Relaxed structures from a DFT study of these cases:
- a 2-atom Mo cluster on Ru(0001)
- a single Mo adatom on Ru(0001)
- a 3-atom Mo cluster on Ru(0001)
- a 4-atom Mo cluster on Ru(0001)
- a 5-atom Mo cluster on Ru(0001)
- a 6-atom Mo cluster on Ru(0001)

They can include metastable forms and reference structures, such as a clean host or a free molecule. Learned potentials proposed many of the starting structures, and made any amorphous part.

A slab (Mo4Ru64), relaxed in RPBE with the first 32 atoms held:
68
Lattice="10.9376 0 0 5.4688 9.4723 0 0 0 25.2491" pbc="T T F"
Ru 0 0 2.028
Ru 2.735 0 2.028
Ru 5.469 0 2.028
Ru 8.203 0 2.028
Ru 1.367 2.368 2.028
Ru 4.102 2.368 2.028
Ru 6.837 2.368 2.028
Ru 9.57 2.368 2.028
Ru 2.735 4.737 2.028
Ru 5.469 4.737 2.028
Ru 8.203 4.737 2.028
Ru 10.937 4.737 2.028
Ru 4.102 7.104 2.028
Ru 6.836 7.104 2.028
Ru 9.57 7.104 2.028
Ru 12.305 7.104 2.028
Ru 2.735 1.579 4.185
Ru 5.469 1.579 4.185
Ru 8.203 1.579 4.185
Ru 10.937 1.579 4.185
Ru 4.102 3.947 4.185
Ru 6.836 3.947 4.185
Ru 9.57 3.947 4.185
Ru 12.305 3.947 4.185
Ru 5.469 6.315 4.185
Ru 8.203 6.315 4.185
Ru 10.937 6.315 4.185
Ru 13.672 6.315 4.185
Ru 6.837 8.683 4.185
Ru 9.57 8.683 4.185
Ru 12.305 8.683 4.185
Ru 15.039 8.683 4.185
Ru 2.739 0.013 6.314
Ru 5.481 0.007 6.314
Ru 8.19 0.007 6.314
Ru 10.932 0.013 6.314
Ru 1.367 2.366 6.346
Ru 4.097 2.37 6.336
Ru 6.836 2.354 6.314
Ru 9.574 2.37 6.336
Ru 2.736 4.737 6.346
Ru 5.459 4.725 6.314
Ru 8.212 4.725 6.314
Ru 10.935 4.737 6.346
Ru 6.836 7.104 6.323
Ru 9.584 7.102 6.314
Ru 12.304 7.099 6.336
Ru 15.025 7.102 6.314
Ru 2.726 1.563 8.434
Ru 10.946 1.562 8.434
Ru 12.304 3.947 8.407
Ru 4.111 3.962 8.434
Ru 6.836 4.035 8.43
Ru 9.56 3.962 8.434
Ru 5.462 6.311 8.399
Ru 8.209 6.311 8.399
Ru 10.919 6.316 8.434
Ru 13.69 6.316 8.434
Ru 9.493 8.638 8.43
Ru 15.116 8.638 8.43
Ru 6.836 8.69 8.399
Ru 5.402 1.618 8.601
Ru 8.269 1.617 8.602
Ru 12.305 8.606 8.602
Mo 6.836 2.459 10.435
Mo 10.859 9.427 10.434
Mo 13.75 9.428 10.435
Mo 6.836 0.79 12.172

A slab (Mo4Ru64), relaxed in PBEsol with the first 32 atoms held:
68
Lattice="10.7644 0 0 5.3822 9.3222 0 0 0 24.8492" pbc="T T F"
Ru 0 0 1.996
Ru 2.692 0 1.996
Ru 5.382 0 1.996
Ru 8.073 0 1.996
Ru 1.345 2.33 1.996
Ru 4.037 2.33 1.996
Ru 6.728 2.33 1.996
Ru 9.419 2.33 1.996
Ru 2.692 4.662 1.996
Ru 5.382 4.662 1.996
Ru 8.073 4.662 1.996
Ru 10.764 4.662 1.996
Ru 4.037 6.992 1.996
Ru 6.728 6.992 1.996
Ru 9.419 6.992 1.996
Ru 12.11 6.992 1.996
Ru 2.692 1.554 4.119
Ru 5.382 1.554 4.119
Ru 8.073 1.554 4.119
Ru 10.764 1.554 4.119
Ru 4.037 3.884 4.119
Ru 6.728 3.884 4.119
Ru 9.419 3.884 4.119
Ru 12.11 3.884 4.119
Ru 5.382 6.215 4.119
Ru 8.073 6.215 4.119
Ru 10.764 6.215 4.119
Ru 13.456 6.215 4.119
Ru 6.728 8.546 4.119
Ru 9.419 8.546 4.119
Ru 12.11 8.546 4.119
Ru 14.801 8.546 4.119
Ru 2.694 0.012 6.217
Ru 5.394 0.007 6.217
Ru 8.06 0.007 6.216
Ru 10.76 0.012 6.217
Ru 1.345 2.327 6.247
Ru 4.031 2.333 6.237
Ru 6.727 2.316 6.216
Ru 9.423 2.333 6.237
Ru 2.693 4.662 6.247
Ru 5.373 4.652 6.217
Ru 8.082 4.652 6.217
Ru 10.761 4.662 6.247
Ru 6.727 6.992 6.225
Ru 9.431 6.989 6.217
Ru 12.109 6.986 6.237
Ru 14.788 6.988 6.217
Ru 2.682 1.539 8.308
Ru 10.772 1.539 8.308
Ru 4.045 3.898 8.308
Ru 9.41 3.898 8.308
Ru 12.109 3.884 8.28
Ru 6.727 3.968 8.297
Ru 5.375 6.211 8.276
Ru 8.079 6.21 8.276
Ru 10.747 6.215 8.308
Ru 13.472 6.215 8.308
Ru 9.345 8.503 8.298
Ru 14.873 8.503 8.297
Ru 6.727 8.553 8.276
Ru 5.319 1.59 8.455
Ru 8.136 1.59 8.455
Ru 12.11 8.472 8.455
Mo 6.728 2.433 10.27
Mo 10.676 9.271 10.269
Mo 13.544 9.272 10.27
Mo 6.729 0.778 11.969

A slab (Mo5Ru64), relaxed in r2SCAN+rVV10 with the first 32 atoms held:
69
Lattice="10.7864 0 0 5.3932 9.3413 0 0 0 24.9" pbc="T T F"
Ru 0 0 2
Ru 2.697 0 2
Ru 5.393 0 2
Ru 8.09 0 2
Ru 1.348 2.335 2
Ru 4.045 2.335 2
Ru 6.742 2.335 2
Ru 9.438 2.335 2
Ru 2.697 4.671 2
Ru 5.393 4.671 2
Ru 8.09 4.671 2
Ru 10.786 4.671 2
Ru 4.045 7.006 2
Ru 6.742 7.006 2
Ru 9.438 7.006 2
Ru 12.135 7.006 2
Ru 2.697 1.557 4.127
Ru 5.393 1.557 4.127
Ru 8.09 1.557 4.127
Ru 10.786 1.557 4.127
Ru 4.045 3.892 4.127
Ru 6.742 3.892 4.127
Ru 9.438 3.892 4.127
Ru 12.135 3.892 4.127
Ru 5.393 6.228 4.127
Ru 8.09 6.228 4.127
Ru 10.786 6.228 4.127
Ru 13.483 6.228 4.127
Ru 6.742 8.563 4.127
Ru 9.438 8.563 4.127
Ru 12.135 8.563 4.127
Ru 14.831 8.563 4.127
Ru 5.385 0.001 6.22
Ru 8.101 0.003 6.241
Ru 4.034 2.33 6.234
Ru 6.752 2.33 6.236
Ru 9.442 2.328 6.242
Ru 5.393 4.684 6.234
Ru 8.087 4.681 6.22
Ru 10.789 4.669 6.217
Ru 13.476 4.677 6.239
Ru 6.744 7.01 6.247
Ru 9.446 7.003 6.234
Ru 12.139 7.006 6.218
Ru 8.089 9.339 6.247
Ru 12.127 2.339 6.26
Ru 14.826 7.014 6.261
Ru 5.4 9.339 6.263
Ru 2.692 1.571 8.315
Ru 5.391 1.639 8.328
Ru 8.086 1.56 8.327
Ru 10.791 1.553 8.313
Ru 4.038 3.898 8.294
Ru 6.672 3.855 8.328
Ru 12.156 3.867 8.344
Ru 5.381 6.226 8.315
Ru 13.514 6.224 8.344
Ru 6.751 8.559 8.322
Ru 14.837 8.563 8.314
Ru 9.447 3.851 8.365
Ru 10.794 6.226 8.424
Ru 12.177 8.578 8.36
Ru 8.076 6.257 8.451
Ru 9.406 8.562 8.453
Mo 8.146 4.593 10.306
Mo 10.883 9.335 10.306
Mo 10.522 4.615 10.463
Mo 9.577 6.922 10.51
Mo 12.048 7.281 10.47

A slab (Mo5Ru64), relaxed in r2SCAN+rVV10 with the first 32 atoms held:
69
Lattice="10.7864 0 0 5.3932 9.3413 0 0 0 24.9" pbc="T T F"
Ru 0 0 2
Ru 2.697 0 2
Ru 5.393 0 2
Ru 8.09 0 2
Ru 1.348 2.335 2
Ru 4.045 2.335 2
Ru 6.742 2.335 2
Ru 9.438 2.335 2
Ru 2.697 4.671 2
Ru 5.393 4.671 2
Ru 8.09 4.671 2
Ru 10.786 4.671 2
Ru 4.045 7.006 2
Ru 6.742 7.006 2
Ru 9.438 7.006 2
Ru 12.135 7.006 2
Ru 2.697 1.557 4.127
Ru 5.393 1.557 4.127
Ru 8.09 1.557 4.127
Ru 10.786 1.557 4.127
Ru 4.045 3.892 4.127
Ru 6.742 3.892 4.127
Ru 9.438 3.892 4.127
Ru 12.135 3.892 4.127
Ru 5.393 6.228 4.127
Ru 8.09 6.228 4.127
Ru 10.786 6.228 4.127
Ru 13.483 6.228 4.127
Ru 6.742 8.563 4.127
Ru 9.438 8.563 4.127
Ru 12.135 8.563 4.127
Ru 14.831 8.563 4.127
Ru 0.009 0.003 6.226
Ru 2.683 0.007 6.246
Ru 5.394 0.013 6.234
Ru 1.351 2.337 6.24
Ru 6.735 2.336 6.22
Ru 9.439 2.338 6.215
Ru 8.086 4.669 6.224
Ru 10.788 4.674 6.237
Ru 4.04 6.989 6.239
Ru 6.725 7.004 6.239
Ru 9.444 6.998 6.238
Ru 13.475 9.327 6.218
Ru 4.05 2.343 6.256
Ru 5.393 4.663 6.251
Ru 13.478 4.669 6.26
Ru 12.142 7.008 6.26
Ru 2.708 1.56 8.313
Ru 4.032 3.9 8.317
Ru 12.13 3.884 8.312
Ru 5.391 6.222 8.323
Ru 10.79 6.24 8.322
Ru 13.486 6.23 8.314
Ru 14.821 8.516 8.343
Ru 9.436 8.565 8.299
Ru 5.368 1.55 8.368
Ru 8.1 1.554 8.365
Ru 10.795 1.609 8.414
Ru 6.686 3.872 8.441
Ru 9.48 3.915 8.421
Ru 8.079 6.324 8.352
Ru 6.761 8.544 8.357
Ru 12.082 8.543 8.361
Mo 8.108 4.714 10.225
Mo 10.543 0.145 10.359
Mo 13.546 9.206 10.387
Mo 6.905 2.245 10.458
Mo 9.29 2.411 10.544

A slab (Mo5Ru64), relaxed in r2SCAN+rVV10 with the first 32 atoms held:
69
Lattice="10.7864 0 0 5.3932 9.3413 0 0 0 24.9" pbc="T T F"
Ru 0 0 2
Ru 2.697 0 2
Ru 5.393 0 2
Ru 8.09 0 2
Ru 1.348 2.335 2
Ru 4.045 2.335 2
Ru 6.742 2.335 2
Ru 9.438 2.335 2
Ru 2.697 4.671 2
Ru 5.393 4.671 2
Ru 8.09 4.671 2
Ru 10.786 4.671 2
Ru 4.045 7.006 2
Ru 6.742 7.006 2
Ru 9.438 7.006 2
Ru 12.135 7.006 2
Ru 2.697 1.557 4.127
Ru 5.393 1.557 4.127
Ru 8.09 1.557 4.127
Ru 10.786 1.557 4.127
Ru 4.045 3.892 4.127
Ru 6.742 3.892 4.127
Ru 9.438 3.892 4.127
Ru 12.135 3.892 4.127
Ru 5.393 6.228 4.127
Ru 8.09 6.228 4.127
Ru 10.786 6.228 4.127
Ru 13.483 6.228 4.127
Ru 6.742 8.563 4.127
Ru 9.438 8.563 4.127
Ru 12.135 8.563 4.127
Ru 14.831 8.563 4.127
Ru 4.043 2.315 6.242
Ru 6.744 2.315 6.242
Ru 10.787 4.645 6.238
Ru 5.394 4.666 6.24
Ru 8.102 4.656 6.232
Ru 13.471 4.655 6.232
Ru 6.743 7.021 6.231
Ru 9.436 7.013 6.209
Ru 12.137 7.013 6.208
Ru 14.83 7.021 6.231
Ru 10.787 9.335 6.242
Ru 2.695 0.003 6.252
Ru 8.092 0.003 6.252
Ru 9.454 2.341 6.259
Ru 12.119 2.341 6.259
Ru 5.394 9.331 6.26
Ru 10.787 1.546 8.32
Ru 2.697 1.568 8.33
Ru 8.091 1.568 8.33
Ru 4.04 3.874 8.303
Ru 6.747 3.874 8.302
Ru 5.394 6.239 8.285
Ru 8.007 6.197 8.293
Ru 10.787 6.248 8.333
Ru 13.567 6.197 8.292
Ru 6.747 8.553 8.318
Ru 14.827 8.553 8.318
Ru 5.394 1.61 8.377
Ru 9.363 3.874 8.438
Ru 12.211 3.874 8.438
Ru 9.371 8.551 8.446
Ru 12.203 8.551 8.446
Mo 10.787 4.617 10.33
Mo 9.28 6.732 10.341
Mo 12.294 6.731 10.342
Mo 10.788 9.222 10.26
Mo 10.788 7.315 12.022

A slab (Mo5Ru64), relaxed in r2SCAN+rVV10 with the first 32 atoms held:
69
Lattice="10.7864 0 0 5.3932 9.3413 0 0 0 24.9" pbc="T T F"
Ru 0 0 2
Ru 2.697 0 2
Ru 5.393 0 2
Ru 8.09 0 2
Ru 1.348 2.335 2
Ru 4.045 2.335 2
Ru 6.742 2.335 2
Ru 9.438 2.335 2
Ru 2.697 4.671 2
Ru 5.393 4.671 2
Ru 8.09 4.671 2
Ru 10.786 4.671 2
Ru 4.045 7.006 2
Ru 6.742 7.006 2
Ru 9.438 7.006 2
Ru 12.135 7.006 2
Ru 2.697 1.557 4.127
Ru 5.393 1.557 4.127
Ru 8.09 1.557 4.127
Ru 10.786 1.557 4.127
Ru 4.045 3.892 4.127
Ru 6.742 3.892 4.127
Ru 9.438 3.892 4.127
Ru 12.135 3.892 4.127
Ru 5.393 6.228 4.127
Ru 8.09 6.228 4.127
Ru 10.786 6.228 4.127
Ru 13.483 6.228 4.127
Ru 6.742 8.563 4.127
Ru 9.438 8.563 4.127
Ru 12.135 8.563 4.127
Ru 14.831 8.563 4.127
Ru 8.079 0.013 6.203
Ru 1.358 2.338 6.234
Ru 4.042 2.333 6.236
Ru 9.422 2.339 6.203
Ru 5.394 4.675 6.235
Ru 8.084 4.662 6.25
Ru 10.79 4.656 6.242
Ru 4.048 6.997 6.234
Ru 6.749 7.012 6.223
Ru 12.15 7.012 6.242
Ru 5.402 9.337 6.199
Ru 8.089 9.332 6.223
Ru 5.399 0.01 6.25
Ru 6.744 2.334 6.253
Ru 2.707 4.665 6.267
Ru 9.439 7.006 6.25
Ru 5.391 1.553 8.32
Ru 4.056 3.887 8.301
Ru 6.744 3.897 8.32
Ru 12.146 3.904 8.332
Ru 8.095 6.218 8.31
Ru 10.8 6.221 8.3
Ru 13.479 6.213 8.332
Ru 9.45 8.563 8.31
Ru 2.733 1.538 8.358
Ru 8.071 1.569 8.434
Ru 10.838 1.554 8.385
Ru 9.442 3.955 8.366
Ru 5.43 6.209 8.359
Ru 12.082 8.529 8.367
Ru 14.86 8.52 8.385
Ru 6.738 8.566 8.48
Mo 9.511 2.406 10.283
Mo 13.459 9.245 10.282
Mo 1.277 0.905 10.388
Mo 5.246 7.782 10.389
Mo 10.062 0.42 11.626

A slab (Mo5Ru64), relaxed in RPBE with the first 32 atoms held:
69
Lattice="10.9376 0 0 5.4688 9.4723 0 0 0 25.2491" pbc="T T F"
Ru 0 0 2.028
Ru 2.735 0 2.028
Ru 5.469 0 2.028
Ru 8.203 0 2.028
Ru 1.367 2.368 2.028
Ru 4.102 2.368 2.028
Ru 6.837 2.368 2.028
Ru 9.57 2.368 2.028
Ru 2.735 4.737 2.028
Ru 5.469 4.737 2.028
Ru 8.203 4.737 2.028
Ru 10.937 4.737 2.028
Ru 4.102 7.104 2.028
Ru 6.836 7.104 2.028
Ru 9.57 7.104 2.028
Ru 12.305 7.104 2.028
Ru 2.735 1.579 4.185
Ru 5.469 1.579 4.185
Ru 8.203 1.579 4.185
Ru 10.937 1.579 4.185
Ru 4.102 3.947 4.185
Ru 6.836 3.947 4.185
Ru 9.57 3.947 4.185
Ru 12.305 3.947 4.185
Ru 5.469 6.315 4.185
Ru 8.203 6.315 4.185
Ru 10.937 6.315 4.185
Ru 13.672 6.315 4.185
Ru 6.837 8.683 4.185
Ru 9.57 8.683 4.185
Ru 12.305 8.683 4.185
Ru 15.039 8.683 4.185
Ru 8.21 0.001 6.331
Ru 4.09 2.363 6.32
Ru 6.845 2.363 6.324
Ru 9.573 2.361 6.332
Ru 12.296 2.37 6.346
Ru 5.468 4.749 6.32
Ru 8.201 4.743 6.306
Ru 10.938 4.734 6.302
Ru 13.666 4.739 6.328
Ru 6.837 7.107 6.332
Ru 9.576 7.101 6.318
Ru 12.306 7.105 6.304
Ru 15.032 7.111 6.346
Ru 8.201 9.47 6.332
Ru 10.931 9.471 6.306
Ru 5.475 9.468 6.351
Ru 2.728 1.593 8.425
Ru 8.195 1.583 8.44
Ru 10.942 1.573 8.424
Ru 5.466 1.655 8.438
Ru 4.098 3.949 8.405
Ru 6.768 3.911 8.437
Ru 5.453 6.314 8.425
Ru 6.846 8.678 8.434
Ru 15.046 8.681 8.424
Ru 9.586 3.905 8.488
Ru 12.322 3.925 8.45
Ru 10.946 6.309 8.545
Ru 13.698 6.31 8.451
Ru 12.348 8.691 8.488
Ru 8.183 6.339 8.569
Ru 9.54 8.687 8.569
Mo 8.274 4.653 10.456
Mo 11.037 9.449 10.456
Mo 10.643 4.704 10.636
Mo 9.691 7.029 10.639
Mo 12.182 7.373 10.634

A slab (Mo5Ru64), relaxed in PBEsol with the first 32 atoms held:
69
Lattice="10.7644 0 0 5.3822 9.3222 0 0 0 24.8492" pbc="T T F"
Ru 0 0 1.996
Ru 2.692 0 1.996
Ru 5.382 0 1.996
Ru 8.073 0 1.996
Ru 1.345 2.33 1.996
Ru 4.037 2.33 1.996
Ru 6.728 2.33 1.996
Ru 9.419 2.33 1.996
Ru 2.692 4.662 1.996
Ru 5.382 4.662 1.996
Ru 8.073 4.662 1.996
Ru 10.764 4.662 1.996
Ru 4.037 6.992 1.996
Ru 6.728 6.992 1.996
Ru 9.419 6.992 1.996
Ru 12.11 6.992 1.996
Ru 2.692 1.554 4.119
Ru 5.382 1.554 4.119
Ru 8.073 1.554 4.119
Ru 10.764 1.554 4.119
Ru 4.037 3.884 4.119
Ru 6.728 3.884 4.119
Ru 9.419 3.884 4.119
Ru 12.11 3.884 4.119
Ru 5.382 6.215 4.119
Ru 8.073 6.215 4.119
Ru 10.764 6.215 4.119
Ru 13.456 6.215 4.119
Ru 6.728 8.546 4.119
Ru 9.419 8.546 4.119
Ru 12.11 8.546 4.119
Ru 14.801 8.546 4.119
Ru 5.374 0 6.209
Ru 8.083 0.003 6.23
Ru 4.027 2.326 6.224
Ru 6.737 2.325 6.227
Ru 9.421 2.321 6.231
Ru 12.103 2.333 6.248
Ru 5.381 4.672 6.224
Ru 8.069 4.668 6.209
Ru 10.768 4.66 6.203
Ru 13.45 4.664 6.231
Ru 6.728 6.994 6.234
Ru 9.425 6.988 6.218
Ru 12.113 6.99 6.203
Ru 14.796 6.997 6.248
Ru 8.072 9.321 6.234
Ru 5.387 9.319 6.252
Ru 10.767 1.548 8.299
Ru 2.685 1.567 8.302
Ru 5.381 1.623 8.316
Ru 8.069 1.556 8.317
Ru 9.432 3.845 8.344
Ru 4.032 3.887 8.283
Ru 6.667 3.851 8.316
Ru 12.129 3.863 8.332
Ru 5.368 6.214 8.302
Ru 13.483 6.209 8.332
Ru 6.735 8.541 8.307
Ru 14.808 8.547 8.3
Ru 12.151 8.553 8.342
Ru 8.057 6.24 8.424
Ru 10.769 6.212 8.397
Ru 9.389 8.547 8.424
Mo 8.147 4.584 10.29
Mo 10.864 9.297 10.291
Mo 10.52 4.623 10.439
Mo 12.022 7.228 10.438
Mo 9.533 6.924 10.466

A slab (Mo5Ru64), relaxed in RPBE with the first 32 atoms held:
69
Lattice="10.9376 0 0 5.4688 9.4723 0 0 0 25.2491" pbc="T T F"
Ru 0 0 2.028
Ru 2.735 0 2.028
Ru 5.469 0 2.028
Ru 8.203 0 2.028
Ru 1.367 2.368 2.028
Ru 4.102 2.368 2.028
Ru 6.837 2.368 2.028
Ru 9.57 2.368 2.028
Ru 2.735 4.737 2.028
Ru 5.469 4.737 2.028
Ru 8.203 4.737 2.028
Ru 10.937 4.737 2.028
Ru 4.102 7.104 2.028
Ru 6.836 7.104 2.028
Ru 9.57 7.104 2.028
Ru 12.305 7.104 2.028
Ru 2.735 1.579 4.185
Ru 5.469 1.579 4.185
Ru 8.203 1.579 4.185
Ru 10.937 1.579 4.185
Ru 4.102 3.947 4.185
Ru 6.836 3.947 4.185
Ru 9.57 3.947 4.185
Ru 12.305 3.947 4.185
Ru 5.469 6.315 4.185
Ru 8.203 6.315 4.185
Ru 10.937 6.315 4.185
Ru 13.672 6.315 4.185
Ru 6.837 8.683 4.185
Ru 9.57 8.683 4.185
Ru 12.305 8.683 4.185
Ru 15.039 8.683 4.185
Ru 5.474 0.01 6.336
Ru 8.19 0.013 6.288
Ru 1.378 2.371 6.318
Ru 4.098 2.366 6.324
Ru 6.84 2.366 6.341
Ru 9.553 2.373 6.289
Ru 5.469 4.741 6.324
Ru 8.197 4.726 6.336
Ru 10.94 4.721 6.328
Ru 4.104 7.094 6.318
Ru 6.843 7.112 6.309
Ru 9.571 7.104 6.336
Ru 12.319 7.11 6.328
Ru 5.477 9.467 6.283
Ru 8.2 9.462 6.309
Ru 2.744 4.731 6.354
Ru 5.465 1.575 8.432
Ru 4.112 3.941 8.414
Ru 6.837 3.952 8.432
Ru 12.315 3.957 8.445
Ru 8.209 6.305 8.421
Ru 10.948 6.309 8.412
Ru 13.668 6.302 8.445
Ru 9.582 8.684 8.421
Ru 2.762 1.555 8.471
Ru 10.992 1.577 8.498
Ru 9.574 4.007 8.484
Ru 5.503 6.303 8.471
Ru 12.254 8.65 8.485
Ru 15.068 8.637 8.497
Ru 8.182 1.591 8.558
Ru 6.827 8.688 8.617
Mo 9.655 2.419 10.421
Mo 13.67 9.374 10.421
Mo 1.271 0.916 10.54
Mo 5.309 7.913 10.54
Mo 10.206 0.423 11.82

A slab (Mo5Ru64), relaxed in PBEsol with the first 32 atoms held:
69
Lattice="10.7644 0 0 5.3822 9.3222 0 0 0 24.8492" pbc="T T F"
Ru 0 0 1.996
Ru 2.692 0 1.996
Ru 5.382 0 1.996
Ru 8.073 0 1.996
Ru 1.345 2.33 1.996
Ru 4.037 2.33 1.996
Ru 6.728 2.33 1.996
Ru 9.419 2.33 1.996
Ru 2.692 4.662 1.996
Ru 5.382 4.662 1.996
Ru 8.073 4.662 1.996
Ru 10.764 4.662 1.996
Ru 4.037 6.992 1.996
Ru 6.728 6.992 1.996
Ru 9.419 6.992 1.996
Ru 12.11 6.992 1.996
Ru 2.692 1.554 4.119
Ru 5.382 1.554 4.119
Ru 8.073 1.554 4.119
Ru 10.764 1.554 4.119
Ru 4.037 3.884 4.119
Ru 6.728 3.884 4.119
Ru 9.419 3.884 4.119
Ru 12.11 3.884 4.119
Ru 5.382 6.215 4.119
Ru 8.073 6.215 4.119
Ru 10.764 6.215 4.119
Ru 13.456 6.215 4.119
Ru 6.728 8.546 4.119
Ru 9.419 8.546 4.119
Ru 12.11 8.546 4.119
Ru 14.801 8.546 4.119
Ru 5.386 0.01 6.238
Ru 8.062 0.013 6.192
Ru 1.355 2.335 6.219
Ru 4.034 2.328 6.227
Ru 6.73 2.329 6.242
Ru 9.402 2.334 6.192
Ru 10.768 4.647 6.231
Ru 5.383 4.665 6.227
Ru 8.066 4.653 6.238
Ru 4.037 6.981 6.219
Ru 6.737 6.997 6.212
Ru 9.418 6.992 6.237
Ru 12.124 6.996 6.232
Ru 5.391 9.317 6.185
Ru 8.073 9.312 6.212
Ru 2.7 4.657 6.256
Ru 2.72 1.534 8.341
Ru 5.379 1.551 8.308
Ru 4.047 3.878 8.289
Ru 6.729 3.889 8.308
Ru 9.422 3.942 8.348
Ru 12.119 3.893 8.322
Ru 5.414 6.199 8.34
Ru 8.077 6.207 8.297
Ru 10.775 6.209 8.287
Ru 13.452 6.203 8.322
Ru 9.428 8.546 8.298
Ru 12.062 8.514 8.348
Ru 8.055 1.564 8.417
Ru 10.812 1.551 8.354
Ru 14.826 8.506 8.354
Ru 6.722 8.549 8.466
Mo 9.498 2.388 10.265
Mo 13.444 9.224 10.265
Mo 1.261 0.908 10.367
Mo 5.224 7.775 10.366
Mo 10.041 0.418 11.618

A slab (Mo6Ru64, net moment 0.9 μB), relaxed in r2SCAN+rVV10 with the first 32 atoms held:
70
Lattice="10.7864 0 0 5.3932 9.3413 0 0 0 24.9" pbc="T T F"
Ru 0 0 2
Ru 2.697 0 2
Ru 5.393 0 2
Ru 8.09 0 2
Ru 1.348 2.335 2
Ru 4.045 2.335 2
Ru 6.742 2.335 2
Ru 9.438 2.335 2
Ru 2.697 4.671 2
Ru 5.393 4.671 2
Ru 8.09 4.671 2
Ru 10.786 4.671 2
Ru 4.045 7.006 2
Ru 6.742 7.006 2
Ru 9.438 7.006 2
Ru 12.135 7.006 2
Ru 2.697 1.557 4.127
Ru 5.393 1.557 4.127
Ru 8.09 1.557 4.127
Ru 10.786 1.557 4.127
Ru 4.045 3.892 4.127
Ru 6.742 3.892 4.127
Ru 9.438 3.892 4.127
Ru 12.135 3.892 4.127
Ru 5.393 6.228 4.127
Ru 8.09 6.228 4.127
Ru 10.786 6.228 4.127
Ru 13.483 6.228 4.127
Ru 6.742 8.563 4.127
Ru 9.438 8.563 4.127
Ru 12.135 8.563 4.127
Ru 14.831 8.563 4.127
Ru 5.397 0.006 6.24
Ru 4.06 2.326 6.229
Ru 6.738 2.33 6.24
Ru 9.439 2.325 6.232
Ru 12.109 2.34 6.231
Ru 5.394 4.678 6.226
Ru 8.088 4.674 6.214
Ru 10.788 4.67 6.243
Ru 13.466 4.691 6.231
Ru 6.748 7.002 6.242
Ru 9.435 7.006 6.215
Ru 12.144 7.011 6.231
Ru 8.084 9.338 6.226
Ru 8.091 -0.001 6.258
Ru 4.053 7.013 6.253
Ru 5.391 9.331 6.253
Ru 2.684 1.644 8.323
Ru 5.384 1.563 8.341
Ru 8.092 1.552 8.307
Ru 10.776 1.557 8.319
Ru 3.963 3.86 8.323
Ru 13.478 6.236 8.319
Ru 12.141 8.563 8.307
Ru 14.835 8.56 8.322
Ru 6.755 3.846 8.383
Ru 9.362 3.808 8.379
Ru 12.168 3.873 8.392
Ru 8.1 6.222 8.447
Ru 5.377 6.263 8.447
Ru 10.822 6.335 8.379
Ru 6.704 8.56 8.447
Ru 9.485 8.575 8.383
Mo 10.574 4.791 10.144
Mo 2.806 0.049 10.255
Mo 5.406 4.556 10.255
Mo 6.857 6.939 10.53
Mo 7.824 4.683 10.583
Mo 9.296 7.232 10.581

A slab (Mo6Ru64), relaxed in r2SCAN+rVV10 with the first 32 atoms held:
70
Lattice="10.7864 0 0 5.3932 9.3413 0 0 0 24.9" pbc="T T F"
Ru 0 0 2
Ru 2.697 0 2
Ru 5.393 0 2
Ru 8.09 0 2
Ru 1.348 2.335 2
Ru 4.045 2.335 2
Ru 6.742 2.335 2
Ru 9.438 2.335 2
Ru 2.697 4.671 2
Ru 5.393 4.671 2
Ru 8.09 4.671 2
Ru 10.786 4.671 2
Ru 4.045 7.006 2
Ru 6.742 7.006 2
Ru 9.438 7.006 2
Ru 12.135 7.006 2
Ru 2.697 1.557 4.127
Ru 5.393 1.557 4.127
Ru 8.09 1.557 4.127
Ru 10.786 1.557 4.127
Ru 4.045 3.892 4.127
Ru 6.742 3.892 4.127
Ru 9.438 3.892 4.127
Ru 12.135 3.892 4.127
Ru 5.393 6.228 4.127
Ru 8.09 6.228 4.127
Ru 10.786 6.228 4.127
Ru 13.483 6.228 4.127
Ru 6.742 8.563 4.127
Ru 9.438 8.563 4.127
Ru 12.135 8.563 4.127
Ru 14.831 8.563 4.127
Ru 2.687 0.009 6.242
Ru 5.404 0.006 6.219
Ru 10.783 0.005 6.218
Ru 1.357 2.34 6.235
Ru 6.735 2.329 6.231
Ru 9.428 2.33 6.23
Ru 5.381 4.669 6.24
Ru 8.092 4.665 6.218
Ru 10.795 4.676 6.235
Ru 6.732 7.001 6.245
Ru 9.441 6.993 6.242
Ru 14.823 6.996 6.241
Ru 13.474 9.339 6.231
Ru 4.052 2.348 6.257
Ru 13.479 4.668 6.261
Ru 12.149 7.006 6.257
Ru 2.717 1.56 8.317
Ru 4.055 3.894 8.32
Ru 12.114 3.88 8.314
Ru 5.39 6.226 8.324
Ru 10.799 6.244 8.317
Ru 13.49 6.235 8.32
Ru 9.432 8.559 8.296
Ru 5.344 1.52 8.359
Ru 10.823 1.579 8.392
Ru 6.708 3.92 8.371
Ru 9.476 3.913 8.391
Ru 8.083 6.306 8.376
Ru 6.806 8.518 8.376
Ru 12.079 8.539 8.359
Ru 14.839 8.52 8.371
Ru 8.095 1.56 8.473
Mo 10.709 0.025 10.282
Mo 8.073 4.592 10.282
Mo 6.659 2.426 10.418
Mo 13.52 9.225 10.418
Mo 9.476 2.358 10.52
Mo 8.107 1.566 12.203
